Relaxed structures: I41md NbAs(101) on Pmn21 AgCu2PS4(110)

6 cells of NbAs(101) on 2 of AgCu2PS4(110), with [1-1-1] along [001]; the film is strained by −0.4% and −4.2% in the plane and +1.9% along its normal. The learned potential PET-MAD placed the film on the substrate, for up to three pairs of terminations. DFT then relaxed up to 6 Å on each side of the interface, with the rest of the substrate held and the rest of the film rigid, and the same atoms of each slab alone.

The interface (16 Ag, 48 As, 32 Cu, 48 Nb, 16 P and 64 S atoms), relaxed in r2SCAN+rVV10:
224
Lattice="6.148 0 0 0 19.6431 0 0 0 46.08" pbc="T T F"
S 2.648 6.418 6.721
S 2.648 16.239 6.721
S 5.189 9.098 7.245
S 5.189 18.919 7.245
Ag 0.354 7.017 7.284
Ag 0.354 16.838 7.284
Cu 3.116 8.344 7.739
Cu 3.116 18.166 7.739
S 2.347 3.348 7.919
S 2.347 13.17 7.919
P 3.1 5.214 8.325
P 3.1 15.036 8.325
S 5.186 5.13 8.38
S 5.186 14.951 8.38
Cu 0.279 3.312 8.678
Cu 0.279 13.134 8.678
S 1.942 0.061 8.765
S 1.942 9.883 8.765
P 6.033 9.668 9.019
P 6.033 19.49 9.019
S 5.209 1.685 9.48
S 5.209 11.506 9.48
Cu 2.92 1.926 9.602
Cu 2.92 11.748 9.602
S 2.335 5.95 10.135
Cu 0.048 6.166 10.149
S 2.335 15.771 10.135
Cu 0.048 15.988 10.149
S 5.602 8.347 10.574
Ag 3.074 8.387 10.591
Ag 3.074 18.209 10.591
S 5.602 18.168 10.574
Ag 0.032 2.696 11.611
Ag 0.032 12.517 11.611
S 2.51 2.636 11.685
S 2.51 12.458 11.685
Cu 3.105 4.79 11.971
S 5.362 5.067 12.012
Cu 3.105 14.611 11.971
S 5.362 14.888 12.012
Cu 0.031 9.174 12.61
Cu 0.031 18.995 12.61
S 2.288 9.268 12.874
S 2.288 19.09 12.874
P 3.05 1.341 13.21
P 3.05 11.162 13.21
S 5.108 1.209 13.37
S 5.108 11.03 13.37
S 2.034 5.891 13.647
S 2.034 15.713 13.647
P 6.124 5.759 13.807
P 6.124 15.581 13.807
S 5.362 7.653 14.143
S 5.362 17.475 14.143
Cu 3.105 7.747 14.406
Cu 3.105 17.569 14.406
S 2.288 2.033 15.004
Cu 0.031 2.31 15.046
S 2.288 11.855 15.004
Cu 0.031 12.132 15.046
Ag 3.087 4.423 15.43
S 5.585 4.487 15.352
Ag 3.087 14.244 15.43
S 5.585 14.309 15.352
Ag 0.013 8.529 16.407
Ag 0.013 18.351 16.407
S 2.511 8.465 16.484
S 2.511 18.286 16.484
Cu 3.105 0.82 16.79
S 5.362 1.097 16.832
Cu 3.105 10.642 16.79
S 5.362 10.919 16.832
Cu 0.031 5.205 17.43
Cu 0.031 15.026 17.43
S 2.288 5.298 17.693
S 2.288 15.12 17.693
P 3.05 7.192 18.029
P 3.05 17.014 18.029
S 5.108 7.061 18.189
S 5.108 16.882 18.189
S 2.034 1.922 18.467
S 2.034 11.743 18.467
P 6.124 1.79 18.627
P 6.124 11.611 18.627
S 5.362 3.684 18.963
S 5.362 13.505 18.963
Cu 3.105 3.778 19.226
Cu 3.105 13.599 19.226
S 2.288 7.885 19.824
Cu 0.04 8.215 19.824
S 2.288 17.707 19.824
Cu 0.027 17.909 19.874
S 5.585 0.501 20.172
S 5.524 10.345 20.165
Ag 3.056 0.483 20.322
Ag 2.985 10.37 20.458
S 2.515 14.443 21.182
S 2.621 4.322 21.328
Ag 0.09 4.465 21.276
Ag 0.007 14.454 21.325
S 5.31 6.855 21.45
Cu 3.021 6.564 21.549
Cu 3.132 16.599 21.687
S 5.403 16.918 21.792
Cu 0.276 0.864 22.298
Cu 5.932 11.124 22.276
S 2.028 11.358 22.605
S 2.525 1.159 22.761
P 3.271 3.113 22.91
P 2.843 13.327 22.945
S 5.371 2.819 23.043
S 4.944 13.005 23.029
P 0.133 18.324 23.067
S 1.849 7.595 23.26
P 5.873 7.554 23.299
Cu 3.006 9.507 23.324
S 2.104 17.733 23.362
S 5.188 9.45 23.693
Ag 2.474 15.463 24.368
Cu 0.27 4.213 24.507
S 4.988 6.075 24.499
S 2.566 3.993 24.587
Cu 2.732 0.028 24.878
Cu 5.012 13.231 25.238
Ag 2.627 7.23 25.58
S 4.955 0.717 25.946
S 0.943 13.731 26.001
S 5.953 17.063 25.983
As 1.852 1.594 26.645
As 3.852 14.782 26.617
As 4.845 11.334 26.655
As 2.859 17.999 26.683
As 0.791 4.847 26.81
As 5.994 8.234 26.775
Nb 4.704 6.089 27.218
Nb 0.565 19.075 27.242
Nb 5.729 2.64 27.317
Nb 1.58 15.836 27.252
Nb 3.62 9.246 27.378
Nb 2.676 12.551 27.369
Nb 5.666 13.439 28.039
Nb 3.667 0.398 28.075
Nb 2.591 3.613 28.116
Nb 4.692 16.765 28.066
Nb 1.562 6.929 28.158
Nb 0.526 10.204 28.155
As 4.838 4.274 29.149
As 5.891 0.954 29.237
As 3.828 7.496 29.219
As 2.763 10.786 29.232
As 1.739 14.083 29.227
As 0.755 17.351 29.233
As 2.759 1.877 30.034
As 1.726 5.157 30.038
As 5.796 11.728 30.041
As 4.791 14.979 30.001
As 3.777 18.262 30.02
As 0.69 8.433 30.07
Nb 0.486 3.001 30.633
Nb 2.534 16.099 30.648
Nb 5.605 6.258 30.659
Nb 4.574 9.544 30.65
Nb 3.538 12.823 30.651
Nb 1.515 19.362 30.663
Nb 3.528 3.917 31.436
Nb 5.565 17.005 31.441
Nb 4.547 0.639 31.45
Nb 2.496 7.183 31.458
Nb 1.457 10.471 31.461
Nb 0.437 13.743 31.458
As 0.632 1.251 32.596
As 5.755 4.524 32.596
As 4.731 7.798 32.596
As 3.706 11.072 32.596
As 2.681 14.346 32.596
As 1.657 17.62 32.596
As 3.657 2.162 33.392
As 2.632 5.436 33.392
As 1.607 8.71 33.392
As 0.583 11.984 33.392
As 5.706 15.258 33.392
As 4.681 18.532 33.392
Nb 1.391 3.269 34.026
Nb 0.367 6.543 34.026
Nb 5.49 9.817 34.026
Nb 4.465 13.091 34.026
Nb 3.441 16.365 34.026
Nb 2.416 19.638 34.026
Nb 5.461 0.911 34.827
Nb 4.436 4.185 34.827
Nb 3.412 7.458 34.827
Nb 2.387 10.732 34.827
Nb 1.362 14.006 34.827
Nb 0.338 17.28 34.827
As 1.567 1.527 35.948
As 0.542 4.801 35.948
As 5.665 8.075 35.948
As 4.641 11.349 35.948
As 3.616 14.622 35.948
As 2.591 17.896 35.948
As 4.604 2.448 36.815
As 3.58 5.722 36.815
As 2.555 8.996 36.815
As 1.53 12.27 36.815
As 0.506 15.543 36.815
As 5.629 18.817 36.815
Nb 3.321 0.261 37.427
Nb 2.297 3.535 37.427
Nb 1.272 6.809 37.427
Nb 0.247 10.082 37.427
Nb 5.371 13.356 37.427
Nb 4.346 16.63 37.427
Nb 0.355 1.231 38.124
Nb 5.478 4.505 38.124
Nb 4.453 7.779 38.124
Nb 3.429 11.053 38.124
Nb 2.404 14.327 38.124
Nb 1.379 17.601 38.124
As 2.433 1.756 39.416
As 1.408 5.03 39.416
As 0.384 8.304 39.416
As 5.507 11.578 39.416
As 4.482 14.851 39.416
As 3.458 18.125 39.416

The strained slab of I41md NbAs(101) alone (48 As and 48 Nb atoms), relaxed in r2SCAN+rVV10:
96
Lattice="6.148 0 0 0 19.6431 0 0 0 25.92" pbc="T T F"
As 1.85 1.588 6.609
As 0.825 4.862 6.609
As 5.949 8.136 6.609
As 4.924 11.41 6.609
As 3.899 14.684 6.609
As 2.874 17.957 6.609
Nb 5.753 2.688 7.267
Nb 4.728 5.962 7.267
Nb 3.704 9.236 7.267
Nb 2.679 12.51 7.267
Nb 1.654 15.784 7.267
Nb 0.629 19.058 7.267
Nb 3.642 0.345 8.013
Nb 2.618 3.619 8.013
Nb 1.593 6.893 8.013
Nb 0.568 10.167 8.013
Nb 5.691 13.44 8.013
Nb 4.667 16.714 8.013
As 5.89 0.94 9.123
As 4.865 4.214 9.123
As 3.841 7.488 9.123
As 2.816 10.761 9.123
As 1.791 14.035 9.123
As 0.767 17.309 9.123
As 2.783 1.864 9.947
As 1.758 5.138 9.947
As 0.734 8.412 9.947
As 5.857 11.686 9.947
As 4.832 14.959 9.947
As 3.808 18.233 9.947
Nb 0.516 2.971 10.551
Nb 5.639 6.244 10.551
Nb 4.615 9.518 10.551
Nb 3.59 12.792 10.551
Nb 2.565 16.066 10.551
Nb 1.54 19.34 10.551
Nb 4.584 0.618 11.362
Nb 3.559 3.892 11.362
Nb 2.535 7.165 11.362
Nb 1.51 10.439 11.362
Nb 0.485 13.713 11.362
Nb 5.609 16.987 11.362
As 0.674 1.228 12.505
As 5.798 4.501 12.505
As 4.773 7.775 12.505
As 3.748 11.049 12.505
As 2.724 14.323 12.505
As 1.699 17.597 12.505
As 3.699 2.139 13.302
As 2.674 5.413 13.302
As 1.65 8.687 13.302
As 0.625 11.961 13.302
As 5.748 15.235 13.302
As 4.724 18.509 13.302
Nb 1.434 3.246 13.935
Nb 0.409 6.52 13.935
Nb 5.532 9.794 13.935
Nb 4.508 13.068 13.935
Nb 3.483 16.341 13.935
Nb 2.458 19.615 13.935
Nb 5.503 0.888 14.736
Nb 4.479 4.162 14.736
Nb 3.454 7.435 14.736
Nb 2.429 10.709 14.736
Nb 1.405 13.983 14.736
Nb 0.38 17.257 14.736
As 1.609 1.504 15.858
As 0.584 4.778 15.858
As 5.707 8.052 15.858
As 4.683 11.325 15.858
As 3.658 14.599 15.858
As 2.634 17.873 15.858
As 4.647 2.425 16.724
As 3.622 5.699 16.724
As 2.597 8.973 16.724
As 1.573 12.246 16.724
As 0.548 15.52 16.724
As 5.671 18.794 16.724
Nb 3.364 0.238 17.336
Nb 2.339 3.511 17.336
Nb 1.315 6.785 17.336
Nb 0.29 10.059 17.336
Nb 5.413 13.333 17.336
Nb 4.388 16.607 17.336
Nb 0.397 1.208 18.033
Nb 5.52 4.482 18.033
Nb 4.496 7.756 18.033
Nb 3.471 11.03 18.033
Nb 2.446 14.304 18.033
Nb 1.422 17.578 18.033
As 2.475 1.733 19.325
As 1.451 5.007 19.325
As 0.426 8.281 19.325
As 5.549 11.555 19.325
As 4.525 14.828 19.325
As 3.5 18.102 19.325

The interface (16 Ag, 48 As, 32 Cu, 48 Nb, 16 P and 64 S atoms), relaxed in r2SCAN+rVV10:
224
Lattice="6.148 0 0 0 19.6431 0 0 0 46.08" pbc="T T F"
S 2.648 6.418 6.893
S 2.648 16.239 6.893
S 5.189 9.098 7.418
S 5.189 18.919 7.418
Ag 0.354 7.017 7.457
Ag 0.354 16.838 7.457
Cu 3.116 8.344 7.911
Cu 3.116 18.166 7.911
S 2.347 3.348 8.092
S 2.347 13.17 8.092
P 3.1 5.214 8.497
P 3.1 15.036 8.497
S 5.186 5.13 8.552
S 5.186 14.951 8.552
S 1.942 0.061 8.937
Cu 0.279 3.312 8.85
S 1.942 9.883 8.937
Cu 0.279 13.134 8.85
P 6.033 9.668 9.192
P 6.033 19.49 9.192
S 5.209 1.685 9.652
S 5.209 11.506 9.652
Cu 2.92 1.926 9.774
Cu 2.92 11.748 9.774
S 2.335 5.95 10.308
Cu 0.048 6.166 10.321
S 2.335 15.771 10.308
Cu 0.048 15.988 10.321
S 5.602 8.347 10.746
S 5.602 18.168 10.746
Ag 3.074 8.387 10.763
Ag 3.074 18.209 10.763
Ag 0.032 2.696 11.783
Ag 0.032 12.517 11.783
S 2.51 2.636 11.857
S 2.51 12.458 11.857
Cu 3.105 4.79 12.143
Cu 3.105 14.611 12.143
S 5.362 5.067 12.185
S 5.362 14.888 12.185
Cu 0.031 9.174 12.783
Cu 0.031 18.995 12.783
S 2.288 9.268 13.046
S 2.288 19.09 13.046
P 3.05 1.341 13.382
P 3.05 11.162 13.382
S 5.108 1.209 13.542
S 5.108 11.03 13.542
S 2.034 5.891 13.819
S 2.034 15.713 13.819
P 6.124 5.759 13.979
P 6.124 15.581 13.979
S 5.362 7.653 14.315
S 5.362 17.475 14.315
Cu 3.105 7.747 14.579
Cu 3.105 17.569 14.579
S 2.288 2.033 15.177
Cu 0.031 2.31 15.218
S 2.288 11.855 15.177
Cu 0.031 12.132 15.218
S 5.585 4.487 15.524
S 5.585 14.309 15.524
Ag 3.087 4.423 15.602
Ag 3.087 14.244 15.602
Ag 0.013 8.529 16.579
Ag 0.013 18.351 16.579
S 2.511 8.465 16.657
S 2.511 18.286 16.657
Cu 3.105 0.82 16.963
S 5.362 1.097 17.005
Cu 3.105 10.642 16.963
S 5.362 10.919 17.005
Cu 0.031 5.205 17.602
Cu 0.031 15.026 17.602
S 2.288 5.298 17.866
S 2.288 15.12 17.866
P 3.05 7.192 18.202
P 3.05 17.014 18.202
S 5.108 7.061 18.362
S 5.108 16.882 18.362
S 2.034 1.922 18.639
S 2.034 11.743 18.639
P 6.124 1.79 18.799
P 6.124 11.611 18.799
S 5.362 3.684 19.135
S 5.362 13.505 19.135
Cu 3.105 3.778 19.399
Cu 3.105 13.599 19.399
S 2.288 7.885 19.996
Cu 0.03 8.225 20.012
S 2.288 17.707 19.996
Cu 0.035 17.947 20.028
Ag 3.152 0.395 20.301
S 5.618 0.483 20.327
S 5.568 10.382 20.394
Ag 3.042 10.331 20.55
Ag 0.086 4.644 21.385
S 2.597 4.569 21.445
Ag 6.095 14.16 21.493
S 2.463 14.285 21.456
S 5.358 16.677 21.749
S 5.355 7.013 21.775
Cu 3.082 16.471 21.767
Cu 3.093 6.772 21.874
Cu 0.057 1.234 22.374
S 2.304 1.372 22.475
Cu 6.026 11.089 22.573
S 2.174 11.13 22.826
P 3.166 3.223 22.917
S 5.234 3.092 23.141
P 2.867 13.06 23.101
S 4.952 12.95 23.395
S 1.968 7.954 23.454
S 2.018 17.461 23.527
P 6.061 17.495 23.505
Cu 3.229 19.296 23.458
P 6.039 7.685 23.621
S 5.384 19.371 23.895
S 5.308 9.531 24.128
Cu 3.061 9.727 24.555
Cu 0.302 4.23 24.712
S 2.476 3.721 24.758
S 1.96 13.798 24.779
Ag 3.025 6.183 24.874
S 5.264 16.129 24.921
S 5.512 6.288 25.046
Cu 5.844 13.763 25.407
Ag 2.372 16.203 25.676
As 2.903 10.16 26.933
As 5.971 0.423 27.075
As 0.715 3.66 27.106
As 1.927 6.963 27.099
As 4.074 13.457 27.051
As 4.956 16.823 27.139
As 2.794 1.323 27.793
As 5.915 11.179 27.822
As 0.767 14.38 27.792
As 1.819 17.639 27.809
As 3.833 4.627 27.873
As 4.859 7.915 27.885
Nb 2.112 12.225 28.378
Nb 3.124 15.486 28.446
Nb 5.087 2.417 28.49
Nb 6.138 5.737 28.454
Nb 1.058 8.975 28.451
Nb 4.105 18.857 28.451
Nb 1.048 0.054 29.25
Nb 2.056 3.344 29.242
Nb 3.106 6.638 29.325
Nb 4.117 9.915 29.253
Nb 0.051 16.401 29.282
Nb 5.165 13.146 29.359
As 4.97 0.685 30.419
As 5.976 3.971 30.411
As 0.853 7.238 30.414
As 1.885 10.514 30.391
As 2.9 13.751 30.399
As 3.946 17.051 30.397
As 1.919 1.592 31.227
As 2.94 4.864 31.242
As 0.9 17.96 31.237
As 3.975 8.161 31.25
As 4.998 11.402 31.26
As 6.027 14.683 31.265
Nb 2.146 15.795 31.838
Nb 3.169 19.069 31.845
Nb 4.182 2.703 31.852
Nb 5.207 5.986 31.857
Nb 0.095 9.256 31.852
Nb 1.119 12.517 31.856
Nb 0.117 0.346 32.657
Nb 1.142 3.62 32.657
Nb 2.167 6.894 32.657
Nb 3.191 10.168 32.657
Nb 4.216 13.442 32.657
Nb 5.241 16.716 32.657
As 4.038 0.956 33.803
As 5.063 4.23 33.803
As 6.088 7.504 33.803
As 0.964 10.778 33.803
As 1.989 14.051 33.803
As 3.014 17.325 33.803
As 0.935 1.895 34.606
As 1.96 5.169 34.606
As 2.985 8.443 34.606
As 4.009 11.716 34.606
As 5.034 14.99 34.606
As 6.059 18.264 34.606
Nb 3.219 2.993 35.152
Nb 4.243 6.267 35.152
Nb 5.268 9.541 35.152
Nb 0.145 12.815 35.152
Nb 1.169 16.089 35.152
Nb 2.194 19.363 35.152
Nb 5.322 0.627 36.078
Nb 0.199 3.901 36.078
Nb 1.223 7.175 36.078
Nb 2.248 10.449 36.078
Nb 3.273 13.723 36.078
Nb 4.297 16.997 36.078
As 3.016 1.261 37.028
As 4.041 4.535 37.028
As 5.066 7.809 37.028
As 6.09 11.082 37.028
As 0.967 14.356 37.028
As 1.992 17.63 37.028
As 0.038 2.159 38.152
As 1.063 5.433 38.152
As 2.088 8.707 38.152
As 3.112 11.981 38.152
As 4.137 15.255 38.152
As 5.162 18.529 38.152
Nb 2.442 3.232 38.555
Nb 3.467 6.506 38.555
Nb 4.491 9.78 38.555
Nb 5.516 13.054 38.555
Nb 0.393 16.328 38.555
Nb 1.417 19.602 38.555
Nb 4.071 1 39.238
Nb 5.096 4.274 39.238
Nb 6.12 7.548 39.238
Nb 0.997 10.822 39.238
Nb 2.022 14.096 39.238
Nb 3.046 17.369 39.238

The strained slab of I41md NbAs(101) alone (48 As and 48 Nb atoms), relaxed in r2SCAN+rVV10:
96
Lattice="6.148 0 0 0 19.6431 0 0 0 25.6" pbc="T T F"
As 6.018 0.328 6.726
As 0.895 3.602 6.726
As 1.92 6.876 6.726
As 2.944 10.15 6.726
As 3.969 13.423 6.726
As 4.994 16.697 6.726
As 2.835 1.301 7.472
As 3.86 4.575 7.472
As 4.885 7.849 7.472
As 5.909 11.123 7.472
As 0.786 14.397 7.472
As 1.811 17.671 7.472
Nb 5.162 2.395 8.111
Nb 0.038 5.669 8.111
Nb 1.063 8.943 8.111
Nb 2.087 12.217 8.111
Nb 3.112 15.491 8.111
Nb 4.137 18.764 8.111
Nb 1.07 0.046 8.941
Nb 2.095 3.32 8.941
Nb 3.119 6.593 8.941
Nb 4.144 9.867 8.941
Nb 5.168 13.141 8.941
Nb 0.045 16.415 8.941
As 4.973 0.658 10.072
As 5.998 3.932 10.072
As 0.874 7.206 10.072
As 1.899 10.48 10.072
As 2.924 13.754 10.072
As 3.948 17.028 10.072
As 1.94 1.573 10.912
As 2.964 4.846 10.912
As 3.989 8.12 10.912
As 5.014 11.394 10.912
As 6.038 14.668 10.912
As 0.915 17.942 10.912
Nb 4.205 2.68 11.524
Nb 5.23 5.954 11.524
Nb 0.107 9.228 11.524
Nb 1.131 12.502 11.524
Nb 2.156 15.776 11.524
Nb 3.181 19.049 11.524
Nb 0.138 0.324 12.328
Nb 1.163 3.597 12.328
Nb 2.188 6.871 12.328
Nb 3.212 10.145 12.328
Nb 4.237 13.419 12.328
Nb 5.262 16.693 12.328
As 4.059 0.933 13.474
As 5.084 4.207 13.474
As 6.108 7.481 13.474
As 0.985 10.755 13.474
As 2.01 14.029 13.474
As 3.034 17.302 13.474
As 0.956 1.872 14.277
As 1.981 5.146 14.277
As 3.005 8.42 14.277
As 4.03 11.694 14.277
As 5.055 14.967 14.277
As 6.079 18.241 14.277
Nb 3.24 2.97 14.823
Nb 4.264 6.244 14.823
Nb 5.289 9.518 14.823
Nb 0.166 12.792 14.823
Nb 1.19 16.066 14.823
Nb 2.215 19.34 14.823
Nb 5.343 0.605 15.749
Nb 0.22 3.878 15.749
Nb 1.244 7.152 15.749
Nb 2.269 10.426 15.749
Nb 3.293 13.7 15.749
Nb 4.318 16.974 15.749
As 3.037 1.238 16.699
As 4.062 4.512 16.699
As 5.087 7.786 16.699
As 6.111 11.06 16.699
As 0.988 14.334 16.699
As 2.013 17.607 16.699
As 0.059 2.137 17.823
As 1.084 5.41 17.823
As 2.108 8.684 17.823
As 3.133 11.958 17.823
As 4.158 15.232 17.823
As 5.183 18.506 17.823
Nb 2.463 3.21 18.227
Nb 3.487 6.484 18.227
Nb 4.512 9.757 18.227
Nb 5.537 13.031 18.227
Nb 0.413 16.305 18.227
Nb 1.438 19.579 18.227
Nb 4.092 0.977 18.909
Nb 5.117 4.251 18.909
Nb 6.141 7.525 18.909
Nb 1.018 10.799 18.909
Nb 2.043 14.073 18.909
Nb 3.067 17.347 18.909
